Relaxed point defects in NaSiSr4S4 (C2)

Each is one defect in a periodic cell, named by the atoms that it adds and removes. Nearby atoms may have rearranged, and its site needn't be the most stable one. Unless it was free, the lattice is the bulk crystal's, which may come from another functional.

One S vacancy (Na12S47Si12Sr48), relaxed in r2SCAN:
119
Lattice="6.7268 9.0517 0.0006 0 -18.1033 0 -0.2798 0 -26.5868" pbc="T T T"
Si 0.863 -12.676 -26.155
Si 0.819 -6.663 -26.123
Si 0.849 -0.655 -26.113
Na 2.272 -10.044 -25.875
Na 2.278 -4.058 -25.882
Na 2.398 1.829 -25.66
Si 6.076 -7.965 -25.404
Si 6.042 -1.921 -25.424
Si 5.998 4.103 -25.442
Na 5.772 -4.991 -24.376
Na 5.728 7.091 -24.367
Na 5.604 1.101 -24.33
Sr 3.104 -13.564 -23.457
S 3.211 -10.639 -23.353
Sr 3.133 -7.646 -23.411
S 3.226 -4.664 -23.363
Sr 3.145 -1.712 -23.421
Sr 0.551 -16.847 -22.153
Sr 0.541 -4.783 -22.153
Sr 0.535 -10.787 -22.144
S 0.554 -13.825 -22.041
S 0.528 -7.784 -22.038
S 0.551 -1.758 -22.047
S 4.594 -7.717 -20.802
S 4.568 -1.681 -20.8
S 4.559 4.342 -20.827
Sr 4.577 -10.735 -20.73
Sr 4.581 -4.708 -20.731
Sr 4.587 1.33 -20.716
Sr 1.881 -13.785 -19.391
S 1.871 -10.77 -19.397
Sr 1.885 -7.754 -19.386
S 1.87 -4.742 -19.4
Sr 1.88 -1.725 -19.387
S 1.88 1.295 -19.421
Sr 5.917 4.335 -18.052
Sr 5.922 -7.735 -18.047
S 5.915 -4.72 -18.027
Sr 5.919 -1.706 -18.045
S 5.91 1.315 -18.038
S 5.914 7.35 -18.029
Sr 3.221 -10.762 -16.682
S 3.231 -7.746 -16.688
Sr 3.221 -4.728 -16.684
S 3.229 -1.71 -16.688
Sr 3.221 1.306 -16.683
S 3.23 4.322 -16.69
S 0.533 -16.792 -15.337
Sr 0.534 -13.774 -15.325
S 0.531 -10.756 -15.334
Sr 0.534 -7.74 -15.326
S 0.53 -4.724 -15.337
Sr 0.533 -1.707 -15.325
S 4.567 -10.758 -13.974
Sr 4.57 -7.741 -13.972
S 4.567 -4.724 -13.975
Sr 4.569 -1.707 -13.971
S 4.567 1.31 -13.977
Sr 4.569 4.328 -13.973
S 1.878 -13.775 -12.622
Sr 1.876 -10.758 -12.615
S 1.878 -7.741 -12.622
Sr 1.876 -4.724 -12.617
S 1.878 -1.707 -12.621
Sr 1.876 1.311 -12.615
S 5.914 -7.738 -11.262
Sr 5.912 -4.721 -11.263
S 5.913 -1.703 -11.261
Sr 5.912 1.314 -11.262
S 5.913 4.331 -11.263
Sr 5.912 7.348 -11.261
S 3.215 -10.76 -9.907
Sr 3.223 -7.742 -9.904
S 3.216 -4.726 -9.908
Sr 3.223 -1.708 -9.903
S 3.215 1.309 -9.908
Sr 3.223 4.326 -9.906
S 0.53 -13.766 -8.567
S 0.531 -7.731 -8.564
S 0.53 -1.697 -8.564
Sr 0.528 -16.784 -8.539
Sr 0.526 -10.749 -8.54
Sr 0.526 -4.714 -8.542
Sr 4.564 -10.768 -7.201
S 4.573 -7.752 -7.194
Sr 4.565 -4.733 -7.202
S 4.572 -1.718 -7.195
Sr 4.564 1.301 -7.2
S 4.572 4.317 -7.199
Sr 1.865 -13.749 -5.856
S 1.866 -10.727 -5.792
Sr 1.869 -7.714 -5.85
S 1.866 -4.694 -5.797
Sr 1.868 -1.677 -5.847
S 1.867 1.34 -5.789
S 5.9 -4.769 -4.536
S 5.899 1.268 -4.542
Sr 5.885 4.286 -4.451
S 5.898 7.303 -4.537
Sr 5.889 -7.785 -4.448
Sr 5.884 -1.747 -4.445
S 3.221 -13.688 -3.241
Sr 3.299 -10.666 -3.175
S 3.232 -7.652 -3.217
Sr 3.298 -4.624 -3.185
S 3.225 -1.618 -3.217
Sr 3.305 1.41 -3.161
Na 0.717 -14.031 -2.201
Na 0.71 -7.974 -2.216
Na 0.704 -1.953 -2.203
Si 0.474 -17.012 -1.081
Si 0.398 -10.957 -1.126
Si 0.414 -4.945 -1.131
Na 4.217 -7.034 -0.722
Na 4.17 -0.998 -0.696
Na 4.118 4.949 -0.728
Si 5.61 -9.656 -0.413
Si 5.614 -3.636 -0.413
Si 5.598 2.382 -0.426
